Relaxed crystal structures

Sc5GeSi2 (Cmcm), relaxed in r2SCAN:
{"group": "Cmcm", "cell": {"a": 13.683, "b": 7.907, "c": 5.857}, "sites": [["Sc", "8e", 0.3321, 0, 0], ["Sc", "4c", 0, 0.2408, 0.25], ["Sc", "8g", 0.1215, 0.8802, 0.25], ["Ge", "4c", 0, 0.6076, 0.25], ["Si", "8g", 0.3028, 0.6977, 0.25]]}

Sc5NiSi2 (Cmcm), relaxed in r2SCAN:
{"group": "Cmcm", "cell": {"a": 13.833, "b": 7.683, "c": 5.826}, "sites": [["Sc", "8e", 0.331, 0, 0], ["Sc", "4c", 0, 0.2643, 0.25], ["Sc", "8g", 0.1193, 0.8669, 0.25], ["Ni", "4c", 0, 0.5947, 0.25], ["Si", "8g", 0.3046, 0.6918, 0.25]]}

Sc6NiSi3 (P63/m), relaxed in r2SCAN:
{"group": "P6_3/m", "cell": {"a": 10.773, "c": 3.943}, "sites": [["Sc", "6h", 0.2362, 0.223, 0.25], ["Sc", "6h", 0.5173, 0.1401, 0.25], ["Si", "6h", 0.1507, 0.432, 0.25], ["Ni", "2c", "1/3", "2/3", 0.25]]}

Sc5NiSi2 (Ama2), relaxed in r2SCAN:
{"group": "Ama2", "cell": {"a": 5.769, "b": 7.93, "c": 13.492}, "sites": [["Sc", "4a", 0, 0, 0.3333], ["Sc", "4a", 0, 0, 0.6674], ["Sc", "4b", 0.25, 0.2431, -0.0091], ["Sc", "4b", 0.25, 0.8737, 0.1224], ["Sc", "4b", 0.25, 0.8801, 0.8709], ["Si", "4b", 0.25, 0.6077, -0.0014], ["Ni", "4b", 0.25, 0.7026, 0.295], ["Si", "4b", 0.25, 0.6977, 0.695]]}

Sc5NiSi2 (Ima2), relaxed in r2SCAN:
{"group": "Ima2", "cell": {"a": 12.382, "b": 7.069, "c": 7.022}, "sites": [["Sc", "4b", 0.25, -0.0103, 0], ["Sc", "8c", 0.3898, 0.6691, 0.1595], ["Sc", "8c", 0.3973, 0.3364, 0.8266], ["Si", "4a", 0, 0, -0.011], ["Ni", "4b", 0.25, 0.8856, 0.3739], ["Si", "4b", 0.25, 0.1291, 0.6177]]}

Sc6NiSi3 (Amm2), relaxed in r2SCAN:
{"group": "Amm2", "cell": {"a": 3.936, "b": 9.675, "c": 10.018}, "sites": [["Sc", "4d", 0, 0.2631, 0], ["Sc", "2b", 0.5, 0, 0.4188], ["Sc", "2b", 0.5, 0, 0.0697], ["Sc", "4e", 0.5, 0.33, 0.2496], ["Ni", "2a", 0, 0, 0.6321], ["Si", "2a", 0, 0, 0.8701], ["Si", "4d", 0, 0.1229, 0.2437]]}

Sc5NiSi2 (Amm2), relaxed in r2SCAN:
{"group": "Amm2", "cell": {"a": 5.829, "b": 13.571, "c": 7.841}, "sites": [["Sc", "8f", 0.247, 0.3351, 0], ["Sc", "2a", 0, 0, 0.2489], ["Sc", "4d", 0, 0.1296, 0.8839], ["Si", "2a", 0, 0, 0.6173], ["Ni", "4d", 0, 0.3001, 0.7045], ["Sc", "2b", 0.5, 0, 0.7633], ["Sc", "4e", 0.5, 0.1247, 0.1291], ["Si", "2b", 0.5, 0, 0.3993], ["Si", "4e", 0.5, 0.3008, 0.3024]]}
